Relaxed structures from a DFT study of these cases:
- an In dangling bond (backed by two P and one O) near the interface of Al2O3 on In-terminated InP(001)
- an In dangling bond (backed by two P and one O) with added H near the interface of Al2O3 on In-terminated InP(001)

They can include metastable forms and reference structures, such as a clean host or a free molecule. Learned potentials proposed many of the starting structures, and made any amorphous part.

A periodic cell (Al58H3In56O98P48, net moment 1 μB), relaxed in HSE06:
263
Lattice="11.8136 0 0 0 11.8136 0 0.3338 0.4991 31.6408" pbc="T T T"
In 6.434 5.709 0.01
In 0.517 0.127 0.071
In 8.984 3.06 0.147
O 7.871 10.818 0.102
In 2.751 3.312 0.231
In 11.492 6.311 0.168
In 6.071 0.03 0.424
In 8.922 9.221 0.898
In 2.938 9.087 0.982
P 4.52 4.74 1.562
P 7.414 1.771 1.693
P 10.293 4.649 1.691
P 1.545 1.708 1.821
P 1.36 7.414 1.838
P 7.32 7.478 1.77
P 10.639 10.769 1.859
P 4.548 10.638 2.03
In 5.905 3.265 3.145
In 8.957 0.301 3.191
In 11.826 3.199 3.178
In 3.06 6.069 3.211
In 8.854 6.088 3.251
In 0.046 9.105 3.311
In 2.977 0.326 3.383
In 5.981 8.997 3.351
P 4.539 1.777 4.743
P 10.355 1.778 4.721
P 1.545 4.621 4.685
P 7.386 4.64 4.734
P 10.363 7.58 4.714
P 7.499 10.572 4.684
P 4.419 7.596 4.753
P 1.549 10.557 4.785
In 5.997 0.229 6.17
In 11.818 0.252 6.157
In 3.008 3.189 6.218
In 8.894 3.207 6.218
In 0.075 6.123 6.164
In 5.945 6.151 6.193
In 8.928 9.088 6.197
In 3.001 9.087 6.257
P 1.493 1.691 7.641
P 7.463 1.685 7.69
P 4.488 4.691 7.667
P 10.402 4.671 7.673
P 1.518 7.595 7.693
P 7.435 7.62 7.667
P 4.523 10.561 7.674
P 10.395 10.568 7.669
In 2.934 0.144 9.086
In 6.044 3.25 9.103
In 8.934 6.16 9.14
In 8.935 0.21 9.174
In 11.87 3.18 9.155
In 3.007 6.129 9.168
In 5.979 9.084 9.172
In 11.846 9.079 9.15
H 3.303 2.867 9.501
P 4.154 2.029 10.332
P 10.404 1.703 10.645
P 1.478 4.711 10.647
P 7.472 4.69 10.639
P 4.495 7.595 10.639
P 10.381 7.624 10.649
P 1.495 10.551 10.642
P 7.447 10.56 10.641
In 5.971 0.309 12.056
In 8.948 3.209 12.11
In 5.987 6.147 12.135
In 2.977 9.054 12.077
In 8.903 9.083 12.121
In 11.856 0.227 12.151
In 2.909 3.281 12.194
In 11.841 6.167 12.151
P 4.468 10.559 13.46
P 1.484 1.761 13.624
P 7.47 1.769 13.576
P 4.498 4.666 13.607
P 10.402 4.656 13.637
P 1.516 7.639 13.631
P 7.489 7.588 13.641
P 10.35 10.554 13.615
In 3.044 12.047 14.922
In 5.982 9.18 14.956
In 8.917 0.294 15.068
In 5.958 3.171 15.083
In 3.006 6.128 15.062
In 11.77 9.041 15.119
In 11.828 3.2 15.19
In 8.951 6.082 15.172
P 4.611 7.594 16.441
P 1.412 10.742 16.382
P 4.638 1.475 16.456
P 7.279 10.764 16.462
P 7.43 4.583 16.641
P 1.568 4.697 16.595
P 10.396 1.651 16.661
P 10.493 7.457 16.731
In 2.96 9.109 17.448
In 8.805 9.109 17.536
In 3.039 2.929 17.663
In 6.31 6.43 17.969
In 0.312 0.443 18.177
In 8.819 2.975 18.168
O 1.484 7.944 18.364
In 6.037 0.336 18.459
In 0.48 6.157 18.466
O 7.286 8.102 18.597
O 1.495 2.029 18.782
O 7.752 1.393 19.149
O 4.413 3.303 19.165
H 9.577 4.039 19.296
O 2.684 10.122 19.309
O 8.617 10.217 19.353
O 3.336 5.965 19.683
O 4.309 0.664 19.758
Al 1.307 8.988 19.752
O 5.629 10.245 19.811
O 0.662 4.582 19.91
Al 7.128 9.282 19.919
Al 4.559 4.805 20.012
O 6.031 5.812 19.964
O 11.419 9.336 20.009
O 11.506 11.782 20.089
Al 1.092 2.907 20.244
Al 10.083 10.64 20.329
Al 3.967 10.829 20.326
O 11.696 6.927 20.622
Al 4.351 2.214 20.75
Al 7.929 1.405 20.962
O 11.381 2.452 21.011
O 6.219 2.165 21.13
O 2.24 8.307 21.103
O 2.564 2.914 21.233
Al 3.041 6.781 21.156
O 9.494 0.432 21.335
Al 0.395 5.478 21.398
O 7.123 8.214 21.381
Al 6.16 6.696 21.537
Al 10.941 8.321 21.5
O 4.715 3.995 21.595
O 9.537 9.52 21.599
O 8.499 3.042 21.7
Al 11.34 0.782 21.797
O 3.153 10.63 21.986
Al 10.224 3.237 22.138
Al 6.659 3.655 22.13
O 2.06 5.624 22.139
O 4.5 6.881 22.14
O 7.271 11.946 22.144
O 4.243 1.148 22.344
O 10.877 4.87 22.405
O 1.206 0.886 22.55
Al 3.021 4.056 22.596
O 6.878 5.421 22.551
O 9.83 7.369 22.632
Al 2.13 9.237 22.626
Al 8.438 8.549 22.676
O 0.312 9.033 22.683
Al 5.917 1.054 22.815
Al 8.917 11.504 23.01
Al 2.82 12.114 22.997
O 10.813 11.442 23.199
O 10.932 2.281 23.453
O 6.458 2.655 23.575
Al 10.196 6.006 23.654
O 1.569 3.702 23.77
O 2.853 8.082 23.783
O 4.102 4.728 23.877
O 8.506 9.964 23.85
Al 0.987 2.017 23.957
Al 3.78 6.542 23.979
O 7.57 7.691 24.022
Al 11.737 10.202 23.974
O 8.78 1.093 24.162
Al 7.173 6.004 24.249
O 1.753 10.31 24.23
O 2.746 1.204 24.546
O 8.877 5.184 24.453
O 6.104 0.418 24.588
O 11.67 6.339 24.6
Al 7.279 1.72 24.8
Al 1.136 5.085 24.869
O 5.276 6.831 24.863
Al 10.234 1.636 25.113
Al 2.365 8.951 25.245
Al 8.139 8.947 25.287
O 12.019 1.419 25.418
Al 4.987 4.538 25.392
O 6.726 4.748 25.418
O 2.569 5.936 25.386
O 10.963 9.555 25.413
O 6.328 9.561 25.591
O 9.409 7.581 25.756
Al 8.458 4.125 25.907
Al 11.325 7.753 25.874
O 10.158 3.317 25.987
Al 3.651 1.383 26.064
O 4.563 2.952 26.135
Al 5.377 8.157 26.054
Al 6.048 11.237 26.064
O 7.778 2.489 26.241
O 1.21 8.302 26.378
O 3.696 8.739 26.357
O 9.693 0.464 26.502
O 0.999 4.274 26.454
O 4.538 11.811 26.748
O 8.561 9.719 26.889
Al 10.238 10.515 26.883
Al 0.716 0.97 27.001
O 4.463 5.313 27.01
Al 2.582 5.077 27.142
Al 11.376 3.586 27.246
O 11.062 6.531 27.204
Al 9.298 6.64 27.239
O 6.532 7.449 27.249
O 12.031 11.17 27.242
O 2.357 1.426 27.31
O 8.608 5.049 27.444
O 6.904 12.083 27.413
Al 8.39 1.29 27.598
Al 2.569 8.077 27.742
Al 4.775 3.637 27.893
O 11.511 1.992 28.051
O 1.9 6.418 28.109
Al 7.642 8.859 28.248
Al 5.524 6.319 28.264
O 3.037 3.784 28.366
O 10.793 9.425 28.418
O 4.13 7.54 28.532
Al 5.36 12.169 28.534
O 4.855 2.071 28.63
O 6.124 4.622 28.642
Al 12.062 6.128 28.56
O 6.079 9.675 28.633
O 8.821 7.474 28.659
O 8.526 2.682 28.756
O 11.653 4.426 28.824
O 1.979 9.522 28.846
Al 0.388 10.364 28.772
Al 3.038 1.916 28.938
Al 7.85 4.256 28.913
O 9.191 12.138 29.051
O 3.667 11.94 29.333
Al 10.648 1.22 29.424
Al 5.153 8.545 29.561
Al 9.995 8.401 29.671
O 8.466 9.547 29.749
O 11.461 7.107 29.813
O 6.082 7.077 29.938
O 11.778 11.707 29.904
Al 3.007 10.496 29.959
Al 8.019 11.206 29.985
O 6.425 12.031 30.02
O 1.716 2.14 30.144
Al 0.555 3.487 30.178
O 8.091 4.827 30.625
O 10.888 2.49 30.725
O 4.15 9.363 30.703
H 4.259 3.029 30.852
O 1.273 4.724 31.203
O 10.36 8.443 31.423
O 2.107 10.832 31.423

A periodic cell (Al58H3In56O98P48, charge -1), relaxed in HSE06:
263
Lattice="11.8136 0 0 0 11.8136 0 0.3338 0.4991 31.6408" pbc="T T T"
In 6.433 5.723 0.017
In 0.513 0.132 0.086
O 7.881 10.825 0.103
In 8.985 3.077 0.16
In 2.755 3.337 0.243
In 11.485 6.332 0.177
In 6.081 0.032 0.439
In 8.928 9.235 0.923
In 2.941 9.102 0.991
P 4.524 4.759 1.571
P 7.422 1.78 1.701
P 10.295 4.664 1.699
P 1.55 1.722 1.817
P 1.363 7.428 1.84
P 7.322 7.489 1.775
P 10.644 10.782 1.875
P 4.557 10.641 2.042
In 8.967 0.317 3.22
In 11.835 3.21 3.189
In 5.912 3.277 3.157
In 3.065 6.094 3.23
In 8.853 6.102 3.269
In 0.054 9.114 3.33
In 2.983 0.344 3.39
In 5.985 8.996 3.379
P 4.553 1.785 4.742
P 10.377 1.79 4.736
P 1.548 4.642 4.683
P 7.39 4.649 4.744
P 10.368 7.589 4.723
P 7.501 10.582 4.693
P 4.427 7.599 4.788
P 1.563 10.569 4.783
In 5.985 0.22 6.201
In 11.852 0.262 6.181
In 3.019 3.208 6.207
In 8.914 3.227 6.235
In 0.067 6.121 6.19
In 5.95 6.137 6.239
In 8.932 9.1 6.212
In 3.028 9.137 6.286
P 1.532 1.725 7.63
P 7.462 1.706 7.67
P 4.48 4.667 7.71
P 10.422 4.659 7.701
P 1.523 7.624 7.669
P 7.435 7.639 7.68
P 4.476 10.637 7.729
P 10.402 10.584 7.676
In 8.94 6.16 9.142
In 8.922 0.235 9.168
In 0.122 3.148 9.22
In 6.013 3.201 9.152
In 3.014 6.181 9.159
In 5.953 9.124 9.158
In 11.862 9.089 9.158
In 2.939 0.346 9.261
P 4.611 1.704 10.62
P 10.375 1.711 10.647
P 7.458 4.706 10.626
P 1.482 4.795 10.614
P 4.519 7.606 10.641
P 10.387 7.629 10.647
P 1.513 10.542 10.638
P 7.463 10.553 10.64
H 1.645 1.779 10.66
In 2.748 2.962 11.838
In 6.041 0.255 12.11
In 11.915 0.28 12.113
In 8.924 3.22 12.088
In 2.978 9.047 12.063
In 8.908 9.074 12.126
In 5.936 6.091 12.16
In 11.854 6.186 12.162
P 4.371 4.54 13.459
P 4.472 10.552 13.465
P 7.474 1.774 13.588
P 10.401 4.652 13.626
P 1.53 7.645 13.645
P 7.473 7.566 13.625
P 10.364 10.565 13.589
P 1.478 1.756 13.688
In 5.978 9.155 14.949
In 3.045 12.043 14.934
In 5.889 3.207 15.005
In 3.031 6.056 14.981
In 8.924 0.276 15.051
In 11.76 9.049 15.1
In 11.824 3.206 15.193
In 8.939 6.072 15.152
P 4.648 1.486 16.448
P 4.596 7.558 16.41
P 1.412 10.725 16.389
P 7.274 10.752 16.453
P 7.398 4.568 16.607
P 1.571 4.702 16.586
P 10.379 1.65 16.655
P 10.485 7.448 16.717
In 2.953 9.074 17.433
In 8.796 9.097 17.521
In 3.031 2.924 17.646
In 6.305 6.422 17.944
In 8.789 2.974 18.138
In 0.302 0.444 18.155
In 6.029 0.339 18.431
In 0.461 6.149 18.433
O 1.481 7.926 18.373
O 7.28 8.09 18.591
O 1.49 2.022 18.779
O 7.74 1.389 19.145
O 4.401 3.296 19.164
H 9.537 4.033 19.283
O 2.691 10.102 19.303
O 8.618 10.202 19.348
O 3.339 5.964 19.681
Al 1.308 8.982 19.747
O 4.308 0.656 19.76
O 5.626 10.232 19.813
O 0.654 4.583 19.902
Al 7.124 9.274 19.907
Al 4.559 4.8 20.001
O 6.031 5.806 19.954
O 11.423 9.337 20.015
O 11.5 11.781 20.076
Al 1.088 2.909 20.234
Al 10.081 10.632 20.317
Al 3.968 10.818 20.316
O 11.686 6.929 20.628
Al 4.345 2.21 20.74
Al 7.925 1.404 20.951
O 11.381 2.45 21.013
O 6.214 2.165 21.129
O 2.234 8.304 21.108
O 2.556 2.914 21.231
Al 3.039 6.779 21.15
O 9.491 0.432 21.329
Al 0.391 5.479 21.387
O 7.124 8.209 21.377
Al 6.157 6.692 21.523
Al 10.94 8.322 21.501
O 4.712 3.997 21.591
O 9.538 9.523 21.601
O 8.496 3.041 21.698
Al 11.34 0.772 21.774
O 3.148 10.632 21.984
Al 10.221 3.235 22.135
Al 6.655 3.657 22.123
O 2.056 5.623 22.135
O 4.498 6.884 22.137
O 7.269 11.95 22.144
O 4.238 1.155 22.345
O 10.874 4.87 22.4
O 1.2 0.886 22.547
O 6.876 5.423 22.547
Al 3.02 4.056 22.589
O 9.825 7.371 22.637
Al 2.126 9.239 22.624
Al 8.434 8.55 22.672
O 0.309 9.032 22.689
Al 5.914 1.061 22.808
Al 8.916 11.507 23.002
Al 2.816 12.119 22.991
O 10.813 11.446 23.193
O 10.927 2.298 23.464
O 6.457 2.66 23.572
Al 10.196 6.004 23.649
O 1.568 3.703 23.769
O 2.852 8.086 23.784
O 8.502 9.967 23.847
O 4.099 4.732 23.873
Al 0.977 2.02 23.951
Al 3.779 6.545 23.969
O 7.565 7.695 24.022
Al 11.734 10.207 23.973
O 8.781 1.093 24.16
Al 7.174 6.006 24.243
O 1.749 10.313 24.232
O 2.743 1.205 24.543
O 8.875 5.187 24.452
O 6.102 0.423 24.586
O 11.665 6.339 24.601
Al 7.279 1.723 24.792
Al 1.134 5.086 24.865
O 5.268 6.835 24.863
Al 10.23 1.643 25.113
Al 2.36 8.953 25.245
Al 8.135 8.952 25.283
O 12.016 1.419 25.417
Al 4.981 4.55 25.391
O 6.722 4.755 25.416
O 2.566 5.938 25.384
O 10.959 9.561 25.413
O 6.322 9.566 25.589
O 9.406 7.587 25.758
Al 8.454 4.13 25.909
Al 11.32 7.756 25.874
O 10.154 3.323 25.994
Al 3.648 1.389 26.061
O 4.558 2.961 26.132
Al 5.371 8.161 26.052
Al 6.045 11.244 26.063
O 7.776 2.492 26.234
O 1.205 8.305 26.377
O 3.69 8.743 26.359
O 9.689 0.469 26.502
O 0.995 4.278 26.452
O 4.536 11.819 26.745
O 8.556 9.726 26.884
Al 10.234 10.521 26.882
Al 0.714 0.975 27
O 4.458 5.321 27.011
Al 2.577 5.084 27.141
Al 11.374 3.592 27.25
O 11.057 6.537 27.207
Al 9.294 6.648 27.242
O 6.525 7.455 27.248
O 12.029 11.175 27.243
O 2.354 1.432 27.308
O 8.601 5.058 27.445
O 6.902 12.089 27.414
Al 8.387 1.298 27.598
Al 2.564 8.083 27.745
Al 4.771 3.643 27.892
O 11.508 1.996 28.049
O 1.893 6.424 28.109
Al 7.633 8.87 28.245
Al 5.519 6.327 28.267
O 3.033 3.79 28.361
O 10.787 9.434 28.417
O 4.123 7.545 28.536
Al 5.359 12.173 28.538
O 4.852 2.076 28.628
O 6.117 4.63 28.643
Al 12.056 6.135 28.567
O 6.064 9.683 28.623
O 8.51 2.691 28.749
O 8.814 7.485 28.659
O 11.652 4.431 28.825
O 1.974 9.527 28.848
Al 0.383 10.371 28.776
Al 3.034 1.922 28.938
Al 7.843 4.266 28.918
O 9.192 12.152 29.053
O 3.665 11.944 29.331
Al 10.652 1.227 29.43
Al 5.148 8.553 29.562
Al 9.985 8.414 29.672
O 8.456 9.559 29.739
O 11.449 7.115 29.817
O 6.08 7.087 29.937
O 11.777 11.711 29.908
Al 3.003 10.503 29.962
Al 8.023 11.219 29.99
O 6.424 12.036 30.026
O 1.71 2.143 30.137
Al 0.556 3.495 30.184
O 8.09 4.837 30.626
O 10.886 2.502 30.724
O 4.147 9.37 30.704
H 4.247 3.061 30.839
O 1.276 4.736 31.199
O 10.357 8.468 31.42
O 2.107 10.842 31.425

A periodic cell (Al58H3In56O98P48, net moment 1 μB), relaxed in HSE06:
263
Lattice="11.8136 0 0 0 11.8136 0 0.3338 0.4991 31.6408" pbc="T T T"
In 6.423 5.705 0.002
In 0.502 0.116 0.069
In 8.963 3.044 0.14
O 7.858 10.807 0.096
In 2.728 3.304 0.221
In 11.479 6.279 0.157
In 6.054 0.007 0.422
In 8.901 9.203 0.886
In 2.923 9.07 0.973
P 4.488 4.74 1.534
P 7.396 1.752 1.686
P 10.269 4.629 1.69
P 1.526 1.697 1.816
P 1.351 7.384 1.813
P 7.299 7.467 1.765
P 10.622 10.75 1.843
P 4.535 10.613 2.031
In 5.86 3.249 3.104
In 8.945 0.28 3.183
In 11.797 3.174 3.176
In 3.045 6.057 3.208
In 8.828 6.071 3.244
In 11.841 9.066 3.273
In 2.958 0.306 3.372
In 5.959 8.969 3.361
P 10.341 1.746 4.729
P 4.519 1.765 4.724
P 1.522 4.605 4.671
P 7.322 4.626 4.692
P 10.347 7.561 4.697
P 1.541 10.499 4.739
P 7.483 10.553 4.676
P 4.405 7.563 4.776
In 11.821 0.177 6.121
In 11.864 6.098 6.149
In 5.976 0.213 6.153
In 2.978 3.17 6.196
In 8.811 3.181 6.16
In 5.925 6.106 6.22
In 8.913 9.065 6.183
In 2.985 9.079 6.258
P 1.519 1.607 7.587
P 10.302 4.661 7.586
P 7.412 1.682 7.684
P 4.444 4.641 7.701
P 1.496 7.579 7.69
P 7.42 7.61 7.666
P 10.373 10.547 7.664
P 4.497 10.575 7.672
In 11.706 3.019 8.939
In 2.991 0.219 9.143
In 8.893 0.199 9.149
In 8.91 6.136 9.135
In 5.992 9.126 9.147
In 5.949 3.178 9.158
In 3.097 6.236 9.152
In 11.845 9.082 9.151
H 0.996 4.201 10.128
P 4.461 1.715 10.63
P 10.358 1.656 10.633
P 7.435 4.675 10.619
P 10.389 7.6 10.645
P 1.506 10.566 10.623
P 4.561 7.663 10.65
P 7.442 10.566 10.655
P 1.856 5.045 11.017
In 11.863 0.226 12.131
In 5.991 0.278 12.1
In 8.939 3.216 12.072
In 6.01 6.159 12.144
In 2.986 9.082 12.07
In 8.919 9.085 12.117
In 3.103 3.194 12.203
In 11.843 6.27 12.278
P 4.476 10.567 13.481
P 1.504 1.781 13.583
P 7.472 1.781 13.565
P 10.399 4.654 13.628
P 10.364 10.563 13.612
P 4.562 4.678 13.653
P 7.511 7.599 13.65
P 1.547 7.727 13.705
In 3.042 0.263 14.919
In 5.998 9.184 14.967
In 8.92 0.299 15.051
In 6.003 3.189 15.12
In 3.02 6.133 15.061
In 11.852 3.208 15.168
In 8.969 6.092 15.18
In 11.777 9.099 15.168
P 4.622 7.603 16.446
P 1.433 10.781 16.409
P 4.649 1.49 16.457
P 7.289 10.779 16.464
P 10.404 1.661 16.637
P 1.572 4.709 16.59
P 7.47 4.598 16.672
P 10.503 7.474 16.74
In 2.972 9.122 17.456
In 8.81 9.122 17.542
In 3.043 2.942 17.661
In 6.323 6.443 17.974
In 0.309 0.466 18.18
In 8.85 2.977 18.179
O 1.488 7.958 18.362
In 6.039 0.351 18.462
In 0.481 6.171 18.465
O 7.291 8.118 18.601
O 1.493 2.05 18.779
O 7.759 1.405 19.15
O 4.415 3.315 19.164
H 9.632 4.019 19.31
O 2.689 10.129 19.316
O 8.619 10.233 19.355
O 3.336 5.976 19.682
O 4.307 0.676 19.758
Al 1.309 9 19.753
O 5.633 10.26 19.813
O 0.663 4.598 19.91
Al 7.131 9.298 19.924
Al 4.56 4.816 20.012
O 6.031 5.824 19.965
O 11.421 9.351 20.01
O 11.504 11.798 20.088
Al 1.092 2.923 20.244
Al 10.085 10.653 20.33
Al 3.97 10.841 20.33
O 11.694 6.939 20.621
Al 4.35 2.225 20.749
Al 7.93 1.414 20.963
O 11.382 2.465 21.011
O 6.218 2.172 21.128
O 2.237 8.315 21.105
O 2.563 2.924 21.231
Al 3.039 6.789 21.157
O 9.494 0.444 21.338
Al 0.392 5.491 21.398
O 7.121 8.225 21.382
Al 6.159 6.706 21.539
Al 10.94 8.332 21.5
O 4.715 4.003 21.594
O 9.536 9.531 21.599
O 8.497 3.052 21.7
Al 11.338 0.795 21.8
O 3.155 10.637 21.989
Al 10.222 3.247 22.136
Al 6.656 3.663 22.13
O 2.057 5.632 22.14
O 4.497 6.888 22.141
O 7.269 11.952 22.141
O 4.24 1.156 22.342
O 10.873 4.88 22.404
O 1.206 0.893 22.549
Al 3.018 4.064 22.595
O 6.875 5.429 22.55
O 9.828 7.378 22.63
Al 2.129 9.245 22.627
Al 8.436 8.557 22.675
O 0.311 9.041 22.683
Al 5.915 1.06 22.812
Al 8.915 11.51 23.008
Al 2.819 12.122 22.997
O 10.812 11.449 23.2
O 10.93 2.285 23.448
O 6.455 2.661 23.573
Al 10.19 6.016 23.654
O 1.565 3.708 23.767
O 2.851 8.088 23.783
O 8.503 9.971 23.85
O 4.099 4.733 23.876
Al 0.985 2.023 23.956
Al 3.777 6.547 23.98
O 7.567 7.698 24.019
Al 11.735 10.21 23.975
O 8.776 1.099 24.158
Al 7.166 6.012 24.25
O 1.751 10.317 24.231
O 2.743 1.21 24.544
O 8.872 5.191 24.452
O 6.099 0.422 24.584
O 11.667 6.346 24.596
Al 7.274 1.724 24.798
Al 1.131 5.091 24.866
O 5.275 6.839 24.859
Al 10.23 1.637 25.108
Al 2.361 8.956 25.245
Al 8.135 8.951 25.284
O 12.015 1.422 25.416
Al 4.984 4.533 25.388
O 6.722 4.75 25.414
O 2.565 5.942 25.383
O 10.959 9.559 25.41
O 6.324 9.565 25.587
O 9.407 7.585 25.751
Al 8.453 4.127 25.902
Al 11.322 7.758 25.871
O 10.153 3.319 25.98
Al 3.646 1.383 26.064
O 4.561 2.95 26.131
Al 5.373 8.161 26.052
Al 6.042 11.24 26.059
O 7.773 2.492 26.239
O 0.995 4.276 26.449
O 1.206 8.305 26.376
O 3.692 8.742 26.356
O 9.688 0.465 26.497
O 4.532 11.811 26.744
O 8.557 9.72 26.887
Al 10.232 10.516 26.881
Al 0.711 0.971 26.999
O 4.459 5.311 27.003
Al 2.579 5.079 27.137
Al 11.371 3.585 27.239
O 11.058 6.531 27.196
Al 9.294 6.64 27.232
O 6.53 7.449 27.242
O 12.026 11.171 27.238
O 2.351 1.428 27.308
O 8.604 5.048 27.439
O 6.897 12.085 27.408
Al 8.383 1.291 27.594
Al 2.565 8.077 27.739
Al 4.77 3.637 27.89
O 11.504 1.992 28.047
O 1.896 6.418 28.104
Al 7.639 8.856 28.245
Al 5.522 6.319 28.257
O 3.033 3.786 28.363
O 10.788 9.422 28.414
O 4.126 7.538 28.525
Al 5.352 12.17 28.529
O 4.848 2.071 28.626
O 6.119 4.622 28.636
Al 12.057 6.126 28.552
O 6.076 9.673 28.627
O 8.817 7.471 28.653
O 8.518 2.681 28.753
O 11.642 4.425 28.816
O 1.975 9.521 28.841
Al 0.384 10.361 28.767
Al 3.031 1.918 28.938
Al 7.844 4.255 28.907
O 9.182 12.134 29.044
O 3.66 11.941 29.331
Al 10.639 1.214 29.417
Al 5.149 8.544 29.555
Al 9.991 8.394 29.666
O 8.463 9.543 29.745
O 11.458 7.106 29.804
O 6.08 7.077 29.929
O 11.771 11.703 29.897
Al 3.001 10.496 29.955
Al 8.01 11.202 29.978
O 6.415 12.026 30.015
O 1.703 2.14 30.137
Al 0.536 3.48 30.169
O 8.081 4.823 30.621
O 10.873 2.484 30.718
O 4.145 9.362 30.696
H 4.237 3.002 30.854
O 1.249 4.719 31.196
O 10.339 8.415 31.422
O 2.099 10.826 31.419
